Relaxed structures from a DFT study of Cl on O's site in amorphous InGaZnO4 (cooled at 3 K/ps)

They can include metastable forms and reference structures, such as a clean host or a free molecule. Learned potentials proposed many of the starting structures, and made any amorphous part.

A periodic cell (24 Ga, 24 In, 96 O and 24 Zn atoms), relaxed in r2SCAN:
168
Lattice="12.854 0 0 0 12.854 0 0 0 12.854" pbc="T T T"
O 0.261 7.865 0.09
In 6.096 11.849 0.434
O 10.276 0.214 0.544
O 12.578 2.403 0.487
O 5.145 2.793 0.66
In 11.754 11.593 0.743
Ga 11.93 4.096 0.837
Zn 1.339 6.173 0.833
O 1.785 12.806 0.754
Ga 1.789 8.87 1
O 10.552 9.963 0.974
O 7.924 10.863 1.032
O 10.324 7.182 1.081
In 3.669 0.961 1.247
O 7.388 6.894 1.161
Ga 11.707 8.516 1.169
In 5.507 6.025 1.255
O 0.377 10.122 1.277
Zn 9.729 1.796 1.508
O 2.482 2.719 1.463
O 7.904 2.677 1.481
Zn 8.617 4.557 1.665
O 3.473 5.291 1.694
In 7.076 8.911 1.654
O 2.934 10.164 1.779
O 10.456 3.657 1.881
O 0.11 5.159 1.868
O 5.535 0.391 2.047
In 0.79 1.602 2.06
O 4.925 7.891 2.14
O 1.804 7.49 2.286
O 5.794 10.476 2.441
O 12.527 12.612 2.468
In 6.006 2.64 2.622
In 1.456 11.381 2.648
Zn 9.038 10.839 2.653
O 6.118 4.779 2.806
Ga 4.3 9.518 2.78
Zn 3.429 6.767 3.041
O 2.386 0.366 3.123
Zn 2.871 3.941 3.136
O 11.891 8.252 3.078
O 8.657 8.907 3.1
In 10.017 7.058 3.218
O 10.249 1.184 3.353
O 8.688 5.465 3.403
Zn 6.129 12.1 3.562
O 4.165 2.57 3.717
In 0.361 6.374 3.659
O 0.02 2.549 3.78
In 11.087 3.666 3.923
O 7.999 12.09 3.934
Ga 11.389 12.707 3.902
O 10.557 11.013 4.05
Ga 6.994 5.728 4.122
O 11.358 5.671 4.268
Ga 3.568 0.991 4.38
O 6.819 2.047 4.427
O 1.797 4.933 4.392
O 0.558 10.457 4.412
O 3.72 9.491 4.532
Ga 11.627 9.459 4.536
In 8.652 1.318 4.645
O 6.753 7.495 4.676
O 4.012 6.399 4.772
O 4.615 12.383 4.775
Zn 8.318 8.538 5.007
O 10.259 8.025 5.223
Zn 1.898 9.155 5.193
O 1.162 7.446 5.309
Zn 0.781 2.084 5.441
O 12.268 0.256 5.501
O 9.964 2.925 5.504
Zn 8.932 11.377 5.478
O 6.693 4.907 5.74
In 4.932 8.021 5.706
O 2.456 1.244 5.824
Ga 2.435 6.1 5.812
Zn 6.303 3.025 5.96
Ga 4.033 11.207 6.055
O 9.307 0.208 6.276
O 11.771 9.907 6.391
In 0.324 11.463 6.423
Zn 11.07 1.435 6.525
O 8.598 9.799 6.536
O 5.319 9.991 6.518
Zn 10.64 6.703 6.607
O 2.303 10.637 6.616
O 3.435 7.312 7.142
O 0.017 2.521 7.184
O 4.905 2.614 7.171
Ga 3.517 1.484 7.315
O 11.346 5.079 7.308
O 1.532 5.402 7.342
Ga 6.923 5.843 7.279
O 7.626 2.709 7.544
In 9.534 3.908 7.5
O 6.291 7.623 7.477
Ga 10.297 9.643 7.487
O 3.992 12.516 7.543
O 8.723 5.881 7.587
Ga 0.094 4.328 7.736
In 6.863 9.786 7.803
Zn 8.393 0.865 7.893
O 10.202 2.01 8.065
O 7.002 11.97 8.208
O 10.306 7.986 8.273
Zn 1.759 7.019 8.501
O 10.232 11.149 8.506
O 0.561 12.049 8.489
O 2.516 2.315 8.557
O 5.854 5.116 8.638
In 4.697 6.961 8.794
In 2.385 10.855 8.829
In 6.04 2.944 8.923
Ga 5.324 12.292 8.87
In 0.689 1.503 9.085
O 1.926 8.846 9.154
Zn 8.789 7.011 9.261
Zn 2.699 4.035 9.482
O 0.57 3.931 9.572
O 4.364 10.889 9.615
Zn 8.556 11.491 9.555
O 5.191 1.084 9.669
O 9.804 3.954 9.724
O 3.101 5.937 9.701
O 7.6 9.702 9.697
O 8.714 0.69 9.861
Ga 10.056 2.083 9.898
O 0.199 6.836 10.05
Zn 11.308 7.827 9.991
In 11.645 11.568 9.993
O 11.758 1.1 10.09
O 7.171 6.983 10.307
O 2.078 0.564 10.538
O 4.844 8.258 10.469
O 11.995 9.561 10.529
O 6.813 3.491 10.757
Ga 3.785 1.242 10.866
Ga 0.356 5.212 10.909
Zn 6.428 5.344 10.857
O 9.926 6.761 10.927
O 3.577 3.059 10.997
In 0.969 8.721 11.015
Ga 6.688 8.707 10.99
Ga 9.989 4.881 11.248
Ga 4.007 9.818 11.241
O 2.229 10.651 11.171
O 9.73 11.509 11.217
Zn 3.448 6.713 11.485
Ga 9.092 0.32 11.828
O 9.81 2.116 11.794
O 12.623 12.194 11.814
Ga 1.647 12.251 11.894
O 11.726 4.732 11.951
Zn 11.729 1.324 12.064
O 1.836 5.294 12.061
O 4.928 5.592 12.153
O 5.606 10.065 12.178
O 4.309 0.127 12.283
O 7.336 0.408 12.343
O 2.809 8.406 12.266
O 8.078 8.638 12.296
In 6.936 2.423 12.459
Zn 9.153 10.207 12.484
O 8.722 5.078 12.589
Ga 8.879 6.984 12.729
In 3.455 3.979 12.838
